Relaxed structures: In0.0625Ga0.9375N/Al0.6875Ga0.3125N on GaN(0001)

Each layer is strained to the substrate's lattice, and an alloy is one quasirandom cell.

A superlattice of the two layers (Al18Ga29InN48), relaxed in r2SCAN:
96
Lattice="6.364 0 0 -3.182 5.5114 0 0 0 30.6978" pbc="T T T"
N -1.589 4.595 0.647
N 0.004 1.839 0.653
N 3.178 1.837 0.655
N 1.59 4.59 0.651
Ga 1.59 0.918 1.304
Ga 4.775 0.919 1.294
Ga 0 3.674 1.301
Ga 3.183 3.675 1.293
N 3.182 3.675 3.25
N 1.589 0.919 3.266
N 4.775 0.92 3.259
N -0.001 3.673 3.264
Ga -0.001 1.837 3.907
Ga 3.183 1.841 3.889
Ga -1.595 4.59 3.892
Ga 1.594 4.591 3.889
N 3.181 1.846 5.849
N 1.598 4.589 5.849
N -0.001 1.837 5.882
N -1.599 4.588 5.851
Ga 1.605 0.91 6.487
Ga 4.757 0.91 6.487
Ga 0 3.692 6.487
Ga 3.181 3.674 6.51
N 1.683 0.865 8.432
N 4.677 0.864 8.432
N -0.001 3.782 8.432
N 3.18 3.674 8.494
Ga 3.181 1.828 9.131
Ga -1.585 4.597 9.129
Ga 1.582 4.597 9.131
In -0.003 1.837 9.168
N 3.182 1.834 11.118
N -1.589 4.594 11.113
N 1.587 4.595 11.117
N -0.002 1.837 11.293
Ga 1.607 0.907 11.806
Ga 4.755 0.909 11.811
Ga -0.002 3.695 11.805
Ga 3.182 3.675 11.761
N 3.184 3.676 13.735
N 1.6 0.911 13.765
N 4.764 0.913 13.775
N -0.003 3.686 13.764
Ga 0.003 1.839 14.381
Ga 3.179 1.843 14.4
Ga -1.595 4.591 14.407
Ga 1.594 4.587 14.4
N 0.036 1.858 16.354
N 3.146 1.861 16.362
N 1.593 4.55 16.362
N -1.593 4.591 16.382
Al 1.591 0.918 16.942
Ga 4.774 0.918 16.947
Al 0 3.674 16.944
Al 3.183 3.675 16.948
N 1.593 0.918 18.841
N 0.001 3.676 18.844
N 3.181 3.674 18.842
N 4.772 0.917 18.902
Al 0.007 1.839 19.422
Al 3.176 1.842 19.43
Al -1.593 4.592 19.418
Al 1.594 4.585 19.435
N 0.006 1.837 21.306
N 3.178 1.877 21.324
N -1.626 4.575 21.313
N 1.626 4.57 21.333
Ga 4.773 0.922 21.947
Ga -0.005 3.675 21.948
Al 3.188 3.673 21.943
Ga 1.593 0.915 21.956
N 3.223 3.654 23.846
N 1.592 0.915 23.924
N 4.775 0.959 23.91
N -0.037 3.655 23.905
Al 0.005 1.838 24.482
Al 3.18 1.845 24.472
Al -1.596 4.59 24.482
Ga 1.599 4.586 24.474
N 0.037 1.859 26.375
N 3.146 1.863 26.368
N -1.593 4.592 26.388
N 1.594 4.551 26.425
Al 1.592 0.919 26.968
Ga 4.772 0.926 26.98
Al -0.006 3.672 26.978
Al 3.189 3.672 26.984
N 1.592 0.919 28.869
N 4.773 0.921 28.931
N -0.002 3.673 28.875
N 3.185 3.672 28.879
Al 0.007 1.84 29.458
Al 3.177 1.839 29.462
Al -1.59 4.594 29.45
Al 1.59 4.587 29.455
